Relaxed structures: P-3m1 MgAl2C2(10-11) on F-43m AlAs(110)

5 cells of MgAl2C2(10-11) on 5 of AlAs(110), with [11-2-3] along [1-1-2]; the film is strained by +4.2% and +0.3% in the plane and −1.7% along its normal. The learned potential PET-MAD placed the film on the substrate, for up to three pairs of terminations. DFT then relaxed up to 6 Å on each side of the interface, with the rest of the substrate held and the rest of the film rigid, and the same atoms of each slab alone.

The interface (115 Al, 45 As, 70 C and 35 Mg atoms), relaxed in r2SCAN+rVV10:
265
Lattice="4.0073 5.6672 0 -12.0219 11.3344 0 0 0 48" pbc="T T F"
As -2.008 4.08 6.511
As 2 4.08 6.511
As -10.022 9.747 6.511
As -6.015 9.747 6.511
As -2.008 9.747 6.511
Al -4.011 5.238 7.191
Al -0.003 5.238 7.191
Al -8.018 10.905 7.191
Al -4.011 10.905 7.191
Al -8.018 16.573 7.191
Al -2.003 2.849 8.633
Al 2.004 2.849 8.633
Al -6.01 8.516 8.633
Al -2.003 8.516 8.633
Al -6.01 14.183 8.633
As -0.001 1.426 8.746
As -4.008 7.093 8.746
As -0.001 7.093 8.746
As -8.015 12.76 8.746
As -4.008 12.76 8.746
As -2.003 4.222 10.71
As 2.005 4.222 10.71
Al -4.006 5.652 10.749
Al 0.001 5.652 10.749
As -10.017 9.889 10.71
As -6.01 9.889 10.71
As -2.003 9.889 10.71
Al -8.013 11.32 10.749
Al -4.006 11.32 10.749
Al -8.013 16.987 10.749
As 0 1.417 12.732
Al -2.004 2.834 12.732
Al 2.004 2.834 12.732
As -4.007 7.084 12.732
As 0 7.084 12.732
Al -6.011 8.501 12.732
Al -2.004 8.501 12.732
As -8.015 12.751 12.732
As -4.007 12.751 12.732
Al -6.011 14.168 12.732
Al 0 0 14.736
As -2.004 4.25 14.736
As 2.004 4.25 14.736
Al -4.007 5.667 14.736
Al 0 5.667 14.736
As -10.018 9.918 14.736
As -6.011 9.918 14.736
As -2.004 9.918 14.736
Al -8.015 11.334 14.736
Al -4.007 11.334 14.736
As 0 1.417 16.74
Al -2.004 2.834 16.74
Al 2.004 2.834 16.74
As -4.007 7.084 16.74
As 0 7.084 16.74
Al -6.011 8.501 16.74
Al -2.004 8.501 16.74
As -8.015 12.751 16.74
As -4.007 12.751 16.74
Al -6.011 14.168 16.74
Al -0.025 0.036 18.731
As 1.986 4.279 18.717
As -10.029 9.976 18.686
As -6.017 9.954 18.652
Al -3.968 11.271 18.658
As -2.024 4.221 18.754
Al -3.973 5.685 18.809
As -1.956 9.887 18.754
Al -8.017 11.388 18.814
Al -0.041 5.69 18.855
Al -5.913 8.392 20.487
As -3.995 12.829 20.55
Al -6.016 14.156 20.597
As -0.062 1.561 20.703
Al 2.039 2.893 20.724
Al -2.204 2.801 20.756
Al -1.931 8.466 20.769
As -3.947 7.049 20.907
As -7.994 12.778 20.889
As -0.053 6.905 21.05
Al -3.983 11.085 22.141
Al -8.021 16.695 22.184
As -5.996 9.855 22.351
As -9.902 9.982 22.453
As -1.956 10.049 22.683
As -2.27 4.104 22.763
As 2.057 4.033 22.895
Al -7.831 11.256 22.949
Al -3.87 5.878 23.229
Al -0.175 5.117 23.297
Al -2.895 8.622 24.543
Al -6.209 9.437 24.705
Al 0.351 7.425 24.752
Al -9.631 10.347 24.819
Al 3.348 5.893 24.919
C -3.614 6.641 25.114
C -7.626 10.911 25.085
C -0.37 5.476 25.331
Mg -2.456 4.181 25.385
C 2.162 7.377 25.394
C -1.073 8.577 25.352
C -4.319 9.772 25.371
Mg -2.161 11.173 25.411
C -10.811 11.825 25.4
Mg 0.706 2.916 25.457
Mg -5.174 12.164 25.559
Mg -8.319 13.378 25.555
C -6.838 7.656 25.682
C 2.714 4.154 25.935
C -6.121 14.32 25.89
Al -1.761 6.803 26.104
Al -4.89 7.889 26.189
Al 1.388 5.574 26.373
Al -8.23 8.858 26.383
Al -7.437 15.713 26.534
Al -0.838 9.14 27.178
Al -7.354 11.277 27.175
Al -1.663 2.245 27.27
Al -4.086 10.181 27.263
Al -10.527 12.384 27.299
C 0.205 2.474 27.91
C -2.964 3.678 27.867
C -2.182 10.438 27.89
C -5.455 11.498 27.88
C -8.63 12.63 27.893
Mg 2.423 3.664 28.113
Mg -6.932 7.116 28.06
Mg -6.299 13.832 28.121
Mg -0.736 4.86 28.199
Mg -3.829 6.002 28.211
C -1.601 7.099 28.191
C -4.726 8.247 28.23
C -7.943 9.453 28.25
C 1.574 6.037 28.324
C -11.169 10.587 28.398
Al -0.505 0.591 28.928
Al 0.287 7.416 28.884
Al -2.839 8.541 28.869
Al -6.065 9.689 28.876
Al -9.269 10.806 28.92
Al 0.4 2.907 29.841
Al -2.803 4.045 29.841
Al -2 10.857 29.831
Al -5.199 11.988 29.808
Al -8.414 13.118 29.82
C -0.903 4.297 30.455
C -4.109 5.431 30.455
C -3.307 12.231 30.455
C -6.513 13.365 30.455
C -9.719 14.498 30.455
Mg 1.415 5.513 30.649
Mg -1.791 6.646 30.649
Mg -4.997 7.78 30.649
Mg -8.203 8.913 30.649
Mg -7.401 15.714 30.649
C -0.273 1.062 30.845
C 0.528 7.862 30.845
C -2.677 8.995 30.845
C -5.883 10.129 30.845
C -9.089 11.262 30.845
Al -1.584 2.437 31.472
Al -0.782 9.237 31.472
Al -3.988 10.371 31.472
Al -7.194 11.504 31.472
Al -10.4 12.638 31.472
Al 2.501 3.625 32.385
Al -0.705 4.759 32.385
Al -3.911 5.892 32.385
Al -7.117 7.026 32.385
Al -6.315 13.826 32.385
C 1.19 5.002 33.011
C -2.015 6.135 33.011
C -5.221 7.269 33.011
C -8.427 8.402 33.011
C -7.625 15.203 33.011
Mg -0.499 0.55 33.205
Mg 0.302 7.351 33.205
Mg -2.904 8.484 33.205
Mg -6.11 9.617 33.205
Mg -9.315 10.751 33.205
C -1.386 2.899 33.401
C -0.584 9.7 33.401
C -3.79 10.833 33.401
C -6.996 11.967 33.401
C -10.202 13.1 33.401
Al 0.51 3.141 34.029
Al -2.696 4.275 34.029
Al -1.895 11.075 34.029
Al -5.101 12.209 34.029
Al -8.306 13.342 34.029
Al 1.388 5.463 34.941
Al -1.818 6.597 34.941
Al -5.024 7.73 34.941
Al -8.229 8.864 34.941
Al -7.428 15.664 34.941
C 3.284 5.706 35.567
C 0.078 6.839 35.567
C -3.128 7.973 35.567
C -6.334 9.106 35.567
C -9.54 10.24 35.567
Mg -1.612 2.388 35.761
Mg -0.811 9.188 35.761
Mg -4.016 10.322 35.761
Mg -7.222 11.455 35.761
Mg -10.428 12.589 35.761
C 0.708 3.604 35.957
C -2.498 4.737 35.957
C -5.704 5.871 35.957
C -4.903 12.671 35.957
C -8.108 13.805 35.957
Al 2.603 3.846 36.585
Al -0.603 4.979 36.585
Al -3.809 6.112 36.585
Al -7.015 7.246 36.585
Al -6.213 14.046 36.585
Al -0.52 0.495 37.495
Al 0.281 7.296 37.495
Al -2.925 8.429 37.495
Al -6.13 9.562 37.495
Al -9.336 10.696 37.495
C -1.827 1.885 38.086
C -1.026 8.686 38.086
C -4.232 9.82 38.086
C -7.437 10.953 38.086
C -10.643 12.086 38.086
Mg 0.48 3.076 38.286
Mg -2.726 4.21 38.286
Mg -1.924 11.01 38.286
Mg -5.13 12.144 38.286
Mg -8.336 13.277 38.286
C 2.816 4.306 38.529
C -0.39 5.44 38.529
C -3.596 6.573 38.529
C -6.802 7.707 38.529
C -6 14.507 38.529
Al 1.504 5.678 39.171
Al -1.701 6.812 39.171
Al -4.907 7.945 39.171
Al -8.113 9.078 39.171
Al -7.311 15.879 39.171
Al -1.606 2.376 40.015
Al -0.804 9.177 40.015
Al -4.01 10.31 40.015
Al -7.216 11.444 40.015
Al -10.422 12.577 40.015
C 0.263 2.558 40.694
C -2.943 3.692 40.694
C -2.142 10.492 40.694
C -5.348 11.626 40.694
C -8.553 12.759 40.694
Mg 2.523 3.639 40.894
Mg -0.682 4.772 40.894
Mg -3.888 5.906 40.894
Mg -7.094 7.039 40.894
Mg -6.293 13.84 40.894
C 1.738 6.171 41.103
C -1.468 7.305 41.103
C -4.674 8.438 41.103
C -7.88 9.572 41.103
C -11.086 10.705 41.103
Al -0.374 0.757 41.52
Al 0.427 7.558 41.52
Al -2.779 8.691 41.52
Al -5.984 9.825 41.52
Al -9.19 10.958 41.52

The strained slab of P-3m1 MgAl2C2(10-11) alone (70 Al, 70 C and 35 Mg atoms), relaxed in r2SCAN+rVV10:
175
Lattice="4.0073 5.6672 0 -12.0219 11.3344 0 0 0 30.24" pbc="T T F"
Al 3.383 5.991 6.789
Al 0.177 7.124 6.789
Al -3.029 8.257 6.789
Al -6.234 9.391 6.79
Al -9.441 10.524 6.789
C 2.068 7.374 7.22
C -1.138 8.507 7.22
C -4.343 9.641 7.22
C -7.549 10.774 7.22
C -10.755 11.908 7.22
Mg 0.509 3.134 7.443
Mg -2.697 4.268 7.443
Mg -1.897 11.068 7.443
Mg -5.103 12.201 7.444
Mg -8.308 13.334 7.444
C 2.748 4.195 7.634
C -0.458 5.329 7.634
C -3.664 6.462 7.634
C -6.87 7.596 7.634
C -6.069 14.396 7.634
Al 1.416 5.527 8.302
Al -1.79 6.661 8.302
Al -4.996 7.794 8.302
Al -8.202 8.927 8.302
Al -7.4 15.728 8.302
Al -1.694 2.215 9.151
Al -0.893 9.016 9.151
Al -4.099 10.149 9.151
Al -7.305 11.283 9.151
Al -10.511 12.416 9.151
C 0.197 2.454 9.793
C -3.008 3.587 9.793
C -2.207 10.387 9.793
C -5.413 11.521 9.793
C -8.619 12.654 9.793
Mg 2.532 3.684 10.032
Mg -0.674 4.817 10.032
Mg -3.879 5.951 10.032
Mg -7.085 7.084 10.032
Mg -6.284 13.885 10.032
C 1.642 6.018 10.228
C -1.564 7.151 10.228
C -4.769 8.285 10.228
C -7.975 9.418 10.228
C -11.181 10.552 10.228
Al -0.47 0.603 10.826
Al 0.332 7.404 10.826
Al -2.874 8.538 10.826
Al -6.08 9.671 10.826
Al -9.286 10.804 10.826
Al 0.409 2.913 11.739
Al -2.797 4.046 11.739
Al -1.996 10.847 11.739
Al -5.202 11.98 11.739
Al -8.407 13.114 11.739
C -0.897 4.296 12.368
C -4.103 5.429 12.368
C -3.301 12.23 12.368
C -6.507 13.364 12.368
C -9.713 14.497 12.368
Mg 1.42 5.512 12.562
Mg -1.786 6.645 12.562
Mg -4.991 7.778 12.562
Mg -8.197 8.912 12.562
Mg -7.396 15.713 12.562
C -0.267 1.06 12.758
C 0.534 7.861 12.758
C -2.672 8.994 12.758
C -5.877 10.128 12.758
C -9.083 11.261 12.758
Al -1.578 2.436 13.386
Al -0.776 9.236 13.386
Al -3.982 10.37 13.386
Al -7.188 11.503 13.386
Al -10.394 12.636 13.386
Al 2.506 3.624 14.298
Al -0.7 4.758 14.298
Al -3.905 5.891 14.298
Al -7.111 7.024 14.298
Al -6.31 13.825 14.298
C 1.196 5 14.925
C -2.01 6.134 14.925
C -5.215 7.267 14.925
C -8.421 8.401 14.925
C -7.62 15.201 14.925
Mg -0.494 0.549 15.119
Mg 0.308 7.349 15.119
Mg -2.898 8.483 15.119
Mg -6.104 9.616 15.119
Mg -9.31 10.75 15.119
C -1.38 2.898 15.314
C -0.578 9.699 15.314
C -3.784 10.832 15.314
C -6.99 11.966 15.314
C -10.196 13.099 15.314
Al 0.515 3.14 15.942
Al -2.691 4.273 15.942
Al -1.889 11.074 15.942
Al -5.095 12.207 15.942
Al -8.301 13.341 15.942
Al 1.394 5.462 16.854
Al -1.812 6.596 16.854
Al -5.018 7.729 16.854
Al -8.224 8.862 16.854
Al -7.422 15.663 16.854
C 3.289 5.705 17.481
C 0.083 6.838 17.481
C -3.122 7.972 17.481
C -6.328 9.105 17.481
C -9.534 10.239 17.481
Mg -1.606 2.387 17.675
Mg -0.805 9.187 17.675
Mg -4.011 10.321 17.675
Mg -7.217 11.454 17.675
Mg -10.422 12.588 17.675
C 0.713 3.603 17.871
C -2.493 4.736 17.871
C -5.699 5.869 17.871
C -4.897 12.67 17.871
C -8.103 13.803 17.871
Al 2.608 3.844 18.498
Al -0.597 4.978 18.498
Al -3.803 6.111 18.498
Al -7.009 7.245 18.498
Al -6.208 14.045 18.498
Al -0.514 0.494 19.408
Al 0.287 7.295 19.408
Al -2.919 8.428 19.408
Al -6.125 9.561 19.408
Al -9.331 10.695 19.408
C -1.822 1.884 19.999
C -1.02 8.685 19.999
C -4.226 9.818 19.999
C -7.432 10.952 19.999
C -10.638 12.085 19.999
Mg 0.485 3.075 20.199
Mg -2.72 4.208 20.199
Mg -1.919 11.009 20.199
Mg -5.125 12.143 20.199
Mg -8.331 13.276 20.199
C 2.821 4.305 20.442
C -0.385 5.439 20.442
C -3.59 6.572 20.442
C -6.796 7.706 20.442
C -5.995 14.506 20.442
Al 1.51 5.677 21.084
Al -1.696 6.81 21.084
Al -4.901 7.944 21.084
Al -8.107 9.077 21.084
Al -7.306 15.878 21.084
Al -1.6 2.375 21.928
Al -0.799 9.176 21.928
Al -4.005 10.309 21.928
Al -7.211 11.443 21.928
Al -10.417 12.576 21.928
C 0.268 2.557 22.607
C -2.937 3.69 22.607
C -2.136 10.491 22.607
C -5.342 11.624 22.607
C -8.548 12.758 22.607
Mg 2.529 3.638 22.807
Mg -0.677 4.771 22.807
Mg -3.883 5.904 22.807
Mg -7.088 7.038 22.807
Mg -6.287 13.839 22.807
C 1.743 6.17 23.017
C -1.462 7.304 23.017
C -4.668 8.437 23.017
C -7.874 9.57 23.017
C -11.08 10.704 23.017
Al -0.369 0.756 23.433
Al 0.433 7.557 23.433
Al -2.773 8.69 23.433
Al -5.979 9.824 23.433
Al -9.185 10.957 23.433
